Relaxed structures: Pbam Bi2Al4O9(010) on Fd-3m Si(110)

1 cell of Bi2Al4O9(010) on 2 of Si(110), with [001] along [001]; the film is strained by −0.2% and −4.3% in the plane and +1.6% along its normal. The learned potential PET-MAD placed the film on the substrate, for up to three pairs of terminations. DFT then relaxed up to 6 Å on each side of the interface, with the rest of the substrate held and the rest of the film rigid, and the same atoms of each slab alone.

The interface (20 Al, 10 Bi, 4 H, 45 O and 48 Si atoms), relaxed in r2SCAN+rVV10:
127
Lattice="0 5.431 0 -7.6806 0 0 0 0 60.48" pbc="T T F"
H -7.673 2.223 7.588
H -3.832 2.223 7.588
H -5.749 4.58 7.588
H -1.909 4.58 7.588
Si -5.753 0.02 8.804
Si -1.913 0.02 8.804
Si -7.672 1.355 8.805
Si -3.832 1.355 8.805
Si -7.675 2.723 10.704
Si -3.835 2.723 10.704
Si -5.754 4.077 10.703
Si -1.914 4.077 10.703
Si -5.758 0.004 12.618
Si -1.918 0.004 12.618
Si -7.677 1.359 12.617
Si -3.836 1.359 12.617
Si -3.84 2.716 14.531
Si 0 2.716 14.531
Si -5.76 4.073 14.531
Si -1.92 4.073 14.531
Si -5.76 0 16.452
Si -1.92 0 16.452
Si -3.84 1.358 16.452
Si 0 1.358 16.452
Si -3.84 2.716 18.372
Si 0 2.716 18.372
Si -5.76 4.073 18.372
Si -1.92 4.073 18.372
Si -5.76 0 20.292
Si -1.92 0 20.292
Si -3.84 1.358 20.292
Si 0 1.358 20.292
Si -3.84 2.716 22.212
Si 0 2.716 22.212
Si -5.76 4.073 22.212
Si -1.92 4.073 22.212
Si -5.76 0 24.132
Si -1.92 0 24.132
Si -3.84 1.358 24.132
Si 0 1.358 24.132
Si -7.671 2.746 26.008
Si -5.742 4.066 26.042
Si -3.843 2.691 26.11
Si -1.938 4.075 26.058
Si -1.921 0.053 27.95
Si -7.642 1.377 27.891
Si -5.745 5.365 27.992
Si -3.889 1.335 28.073
Si -7.617 2.855 29.746
Si -2.011 4.037 29.776
Si -5.675 4.102 29.999
Si -3.787 2.627 30.074
Bi -0.034 0.462 30.915
O -2.334 4.652 31.294
O -3.321 2.164 31.591
Al -2.412 3.392 32.538
O -0.598 0.608 33.084
O -0.676 3.301 33.059
Al -7.427 1.986 33.936
Al -7.427 4.653 33.936
O -3.248 3.674 34.053
O -6.225 3.327 34.301
O -6.255 0.605 34.383
Bi -2.442 0.552 35.132
Al -4.635 3.402 35.061
O -0.692 1.961 35.507
O -0.707 4.693 35.503
O -4.514 2.017 36.176
O -4.538 4.733 36.228
Bi -6.154 0.676 36.517
Al -0.898 3.323 36.608
O -2.511 3.355 37.228
O -2.469 0.632 37.3
Al -3.579 2.039 37.907
O -7.42 3.346 37.906
Al -3.58 4.673 37.908
O -4.699 0.64 38.473
O -4.649 3.357 38.611
Al -6.279 3.354 39.223
Bi -0.991 0.647 39.275
O -2.615 1.987 39.603
O -2.614 4.715 39.596
O -6.452 1.988 40.328
O -6.457 4.715 40.33
Bi -4.831 0.641 40.652
Al -2.438 3.356 40.704
O -0.807 3.355 41.314
O -0.859 0.64 41.453
Al -7.419 2.039 42.022
O -3.582 3.358 42.019
Al -7.422 4.673 42.019
O -6.302 0.641 42.588
O -6.352 3.357 42.727
Al -4.721 3.357 43.338
Bi -2.328 0.639 43.39
O -0.703 1.997 43.71
O -0.709 4.723 43.715
O -4.546 1.998 44.447
O -4.545 4.723 44.441
Bi -6.168 0.635 44.766
Al -0.882 3.357 44.819
O -2.512 3.355 45.43
O -2.461 0.642 45.569
Al -3.579 2.039 46.136
O -7.42 3.346 46.135
Al -3.58 4.673 46.137
O -4.699 0.64 46.703
O -4.657 3.353 46.831
Bi -0.972 0.591 47.493
Al -6.276 3.383 47.462
O -2.593 1.96 47.771
O -2.642 4.694 47.853
O -6.492 2.017 48.581
O -6.521 4.74 48.572
Bi -4.685 0.738 48.9
Al -2.54 3.288 48.927
O -0.918 0.693 49.636
O -3.976 2.888 49.828
O -1.018 3.402 49.796
Al -7.488 2.078 50.139
Al -7.487 4.75 50.134
O -6.568 3.427 50.997
O -6.758 0.722 51.14
Al -4.795 3.367 51.294
O -4.235 4.987 51.613
O -4.613 2.333 52.674
Bi -5.498 0.546 52.868

The strained slab of Pbam Bi2Al4O9(010) alone (20 Al, 10 Bi and 45 O atoms), relaxed in r2SCAN+rVV10:
75
Lattice="0 5.431 0 -7.6806 0 0 0 0 35.84" pbc="T T F"
Bi -1.617 0.575 7.067
O -2.538 2.346 7.263
O -2.897 5.012 8.293
Al -2.341 3.392 8.632
O -0.406 0.744 8.822
O -0.566 3.448 8.931
Al -7.327 2.1 9.797
Al -7.334 4.771 9.802
O -3.156 2.923 10.106
O -6.117 3.424 10.141
O -6.211 0.712 10.294
Bi -2.437 0.758 11.034
Al -4.592 3.316 11.012
O -0.638 2.041 11.36
O -0.618 4.761 11.366
O -4.495 4.723 12.086
O -4.553 1.993 12.17
Bi -6.159 0.616 12.44
Al -0.859 3.405 12.48
O -2.479 3.379 13.113
O -2.439 0.677 13.208
Al -3.555 2.063 13.809
O -7.396 3.37 13.808
Al -3.556 4.697 13.81
O -4.675 0.664 14.376
O -4.625 3.381 14.514
Al -6.255 3.378 15.125
Bi -0.967 0.671 15.177
O -2.591 2.011 15.505
O -2.59 4.739 15.498
O -6.429 2.012 16.23
O -6.433 4.739 16.232
Bi -4.808 0.665 16.555
Al -2.414 3.38 16.607
O -0.783 3.379 17.216
O -0.835 0.664 17.355
Al -7.395 2.063 17.924
O -3.558 3.382 17.922
Al -7.398 4.697 17.921
O -6.278 0.665 18.49
O -6.328 3.381 18.629
Al -4.698 3.381 19.24
Bi -2.304 0.663 19.292
O -0.679 2.021 19.612
O -0.685 4.747 19.617
O -4.522 2.022 20.349
O -4.521 4.747 20.343
Bi -6.144 0.659 20.668
Al -0.858 3.381 20.721
O -2.488 3.379 21.332
O -2.437 0.666 21.471
Al -3.555 2.063 22.038
O -7.396 3.37 22.037
Al -3.556 4.697 22.04
O -4.675 0.664 22.605
O -4.633 3.377 22.733
Bi -0.948 0.615 23.395
Al -6.253 3.407 23.364
O -2.569 1.984 23.673
O -2.618 4.718 23.756
O -6.468 2.041 24.483
O -6.497 4.764 24.475
Bi -4.661 0.762 24.802
Al -2.516 3.312 24.829
O -0.894 0.717 25.538
O -3.952 2.912 25.73
O -0.994 3.426 25.698
Al -7.464 2.102 26.041
Al -7.463 4.774 26.037
O -6.544 3.451 26.9
O -6.734 0.746 27.042
Al -4.771 3.391 27.197
O -4.211 5.011 27.515
O -4.589 2.357 28.577
Bi -5.474 0.57 28.77
